Relaxed point defects in NaPd3Si2 (Imm2)

Each is one defect in a periodic cell, named by the atoms that it adds and removes. Nearby atoms may have rearranged, and its site needn't be the most stable one. Unless it was free, the lattice is the bulk crystal's, which may come from another functional.

One interstitial He atom (HeNa2Pd6Si4), relaxed in r2SCAN with the lattice free:
13
Lattice="-0.0194 0 -5.7293 3.5152 4.8944 -8.5816 3.5152 -4.8944 -8.5816" pbc="T T T"
He 5.179 0.121 -17.365
Pd 4.87 0.121 -14.516
Pd 4.762 -2.353 -13.064
Pd 4.762 2.595 -13.064
Na 3.183 0.121 -11.76
Si 3.346 -3.25 -11.3
Si 3.346 3.492 -11.3
Si 3.358 -1.748 -9.197
Si 3.358 1.991 -9.197
Pd 1.839 0.121 -8.807
Pd 1.943 -2.293 -7.319
Pd 1.943 2.535 -7.319
Na 0.117 0.121 -5.666
